Relaxed structures: Pnma MoO3(100) on Fd-3m C(110)

2 cells of MoO3(100) on 3 of C(110), with [010] along [001]; the film is strained by −3.2% and −3.5% in the plane and +4.9% along its normal. The learned potential PET-MAD placed the film on the substrate, for up to three pairs of terminations. DFT then relaxed up to 6 Å on each side of the interface, with the rest of the substrate held and the rest of the film rigid, and the same atoms of each slab alone.

The strained slab of Pnma MoO3(100) alone (12 Mo and 36 O atoms), relaxed in r2SCAN+rVV10:
48
Lattice="0 3.5588 0 -7.5494 0 0 0 0 34.56" pbc="T T F"
O -5.196 0.445 6.9
O -1.432 0.444 6.9
Mo -5.299 0.446 8.562
Mo -1.526 0.445 8.563
O -7.039 0.447 8.845
O -3.265 0.446 8.855
O -5.04 2.226 9.179
O -1.264 2.225 9.178
O -5.123 0.444 11.084
O -1.348 0.445 11.084
O -6.896 2.224 11.405
O -3.122 2.224 11.404
Mo -4.857 2.223 11.695
Mo -1.082 2.224 11.695
O -4.959 2.224 13.361
O -1.184 2.224 13.361
O -6.843 0.446 14.05
O -3.069 0.446 14.05
Mo -6.744 0.466 15.719
Mo -2.969 0.466 15.719
O -5.01 0.524 16.003
O -1.235 0.524 16.003
O -7.001 2.264 16.328
O -3.226 2.264 16.328
O -6.963 0.472 18.209
O -3.188 0.472 18.209
O -5.182 2.222 18.536
O -1.408 2.222 18.536
Mo -7.223 2.261 18.82
Mo -3.448 2.261 18.82
O -7.117 2.271 20.488
O -3.342 2.271 20.488
O -5.23 0.497 21.199
O -1.456 0.497 21.199
Mo -5.319 0.496 22.866
Mo -1.544 0.496 22.866
O -7.053 0.497 23.167
O -3.278 0.497 23.167
O -5.071 2.276 23.485
O -1.297 2.276 23.485
O -5.132 0.495 25.474
O -1.357 0.495 25.474
O -6.921 2.274 25.796
O -3.147 2.274 25.796
Mo -4.888 2.272 26.092
Mo -1.114 2.272 26.092
O -4.98 2.273 27.754
O -1.206 2.273 27.754
